Relaxed crystal structures

K2SnBr6 (P4/mnc), relaxed in r2SCAN+rVV10:
{"group": "P4/mnc", "cell": {"a": 7.227, "c": 10.945}, "sites": [["Sn", "2a", 0, 0, 0], ["K", "4d", 0, 0.5, 0.25], ["Br", "4e", 0, 0, 0.2406], ["Br", "8h", 0.1988, 0.3014, 0]]}

K2SnBr6 (P-31m), relaxed in r2SCAN+rVV10:
{"group": "P-31m", "cell": {"a": 7.47, "c": 6.601}, "sites": [["Sn", "1a", 0, 0, 0], ["K", "2d", "1/3", "2/3", 0.5], ["Br", "6k", 0.291, 0, 0.222]]}

K2SnBr6 (R-3), relaxed in r2SCAN+rVV10:
{"group": "R-3", "cell": {"a": 7.493, "c": 17.767}, "sites": [["Sn", "3a", 0, 0, 0], ["K", "6c", 0, 0, 0.2542], ["Br", "18f", 0.2183, 0.3244, 0.0843]]}

K2SnBr6 (P-4), relaxed in r2SCAN+rVV10:
{"group": "P-4", "cell": {"a": 6.278, "c": 8.819}, "sites": [["Sn", "1b", 0, 0, 0.5], ["K", "2g", 0, 0.5, 0.0356], ["Br", "1a", 0, 0, 0], ["Br", "1c", 0.5, 0.5, 0], ["Br", "4h", 0.2443, 0.2322, 0.3554]]}

K2SnBr6 (Pnnm), relaxed in r2SCAN+rVV10:
{"group": "Pnnm", "cell": {"a": 6.772, "b": 7.161, "c": 13.456}, "sites": [["Sn", "2a", 0, 0, 0], ["K", "4e", 0, 0, 0.3372], ["Br", "4g", 0.1968, 0.3155, 0], ["Br", "8h", 0.264, 0.3727, 0.3609]]}

K2SnBr6 (P21/c), relaxed in r2SCAN+rVV10:
{"group": "P2_1/c", "cell": {"a": 6.414, "b": 7.108, "c": 13.416, "beta": 109.22}, "sites": [["K", "4e", 0.2082, 0.0488, 0.3449], ["Sn", "2a", 0, 0, 0], ["Br", "4e", 0.2348, 0.5389, 0.3761], ["Br", "4e", 0.2171, 0.1938, 0.5855], ["Br", "4e", 0.279, 0.7059, 0.6478]]}

K2SnBr6 (R3), relaxed in r2SCAN+rVV10:
{"group": "R3", "cell": {"a": 8.078, "c": 17.897}, "sites": [["Sn", "3a", 0, 0, 0], ["K", "3a", 0, 0, 0.5001], ["K", "3a", 0, 0, 0.233], ["Br", "9b", 0.255, 0.2773, 0.0831], ["Br", "9b", 0.7549, 0.7216, 0.9143]]}

K2SnBr6 (Pc), relaxed in PBEsol:
{"group": "Pn", "cell": {"a": 7.426, "b": 8.39, "c": 10.547, "beta": 95.26}, "sites": [["Sn", "2a", 0, 0.2434, 0], ["K", "2a", 0.0165, 0.2647, 0.5177], ["K", "2a", 0.5381, 0.1744, 0.245], ["Br", "2a", 0.141, 0.335, 0.225], ["Br", "2a", 0.8441, 0.1626, 0.7772], ["Br", "2a", 0.7065, 0.4012, 0.0373], ["Br", "2a", 0.2899, 0.0742, 0.9594], ["Br", "2a", 0.1545, 0.4891, 0.8994], ["Br", "2a", 0.8632, 0.9882, 0.1008]]}

K2SnBr6 (Pc), relaxed in r2SCAN+rVV10:
{"group": "Pn", "cell": {"a": 7.23, "b": 8.179, "c": 10.664, "beta": 93.65}, "sites": [["Sn", "2a", 0, 0.2577, 0], ["K", "2a", 0.0094, 0.2551, 0.5056], ["K", "2a", 0.54, 0.1431, 0.2506], ["Br", "2a", 0.1467, 0.3228, 0.2258], ["Br", "2a", 0.8368, 0.2031, 0.7777], ["Br", "2a", 0.7003, 0.4054, 0.0618], ["Br", "2a", 0.3042, 0.1033, 0.942], ["Br", "2a", 0.1399, 0.5319, 0.9213], ["Br", "2a", 0.8741, 0.9746, 0.079]]}

K2SnBr6 (P1), relaxed in PBEsol:
{"group": "P1", "cell": {"a": 7.393, "b": 7.326, "c": 13.097, "alpha": 89.17, "beta": 84.77, "gamma": 73.57}, "sites": [["K", "1a", 0, 0, 0], ["K", "1a", 0.266, 0.8424, 0.3784], ["K", "1a", 0.7094, 0.5077, 0.7387], ["K", "1a", 0.9432, 0.4066, 0.3475], ["Sn", "1a", 0.4681, 0.3631, 0.1907], ["Sn", "1a", 1.0949, 0.9091, 0.6922], ["Br", "1a", 0.1339, 0.2005, 0.791], ["Br", "1a", 0.1487, 0.6394, 0.174], ["Br", "1a", 0.2656, 0.1208, 0.1795], ["Br", "1a", 0.0381, 0.6337, 0.5844], ["Br", "1a", 0.3837, 0.376, 0.3906], ["Br", "1a", 0.5619, 0.3232, 0.996], ["Br", "1a", 0.2493, 0.67, 0.8316], ["Br", "1a", 0.6345, 0.6303, 0.2053], ["Br", "1a", 0.7727, 1.0874, 0.2278], ["Br", "1a", 0.4307, 0.8583, 0.5939], ["Br", "1a", 0.9306, 0.1466, 0.5484], ["Br", "1a", 0.7625, 0.9581, 0.7941]]}

K2SnBr6 (P21), relaxed in PBEsol:
{"group": "P2_1", "cell": {"a": 6.785, "b": 7.388, "c": 12.283, "beta": 93.68}, "sites": [["Sn", "2a", 0.1256, 0, 0.2444], ["K", "2a", 0.2555, -0.0687, 0.8932], ["K", "2a", 0.7874, 0.9281, 0.5363], ["Br", "2a", 0.3157, -0.0113, 0.4398], ["Br", "2a", -0.0888, 1.0111, 0.0611], ["Br", "2a", 0.8507, 0.197, 0.3343], ["Br", "2a", 0.3999, 0.8182, 0.1556], ["Br", "2a", 0.295, 0.3096, 0.2022], ["Br", "2a", -0.0623, 0.7082, 0.3049]]}

K2SnBr6 (P21), relaxed in r2SCAN+rVV10:
{"group": "P2_1", "cell": {"a": 6.628, "b": 7.338, "c": 12.322, "beta": 93.63}, "sites": [["Sn", "2a", 0.1188, 0, 0.244], ["K", "2a", 0.2646, 0.9415, 0.8962], ["K", "2a", 0.7898, 0.9306, 0.5377], ["Br", "2a", 0.3148, 0.9874, 0.439], ["Br", "2a", 0.9035, 0.0112, 0.0601], ["Br", "2a", 0.8367, 0.1968, 0.3319], ["Br", "2a", 0.4017, 0.8173, 0.1569], ["Br", "2a", 0.2936, 0.311, 0.202], ["Br", "2a", 0.9276, 0.7063, 0.3042]]}
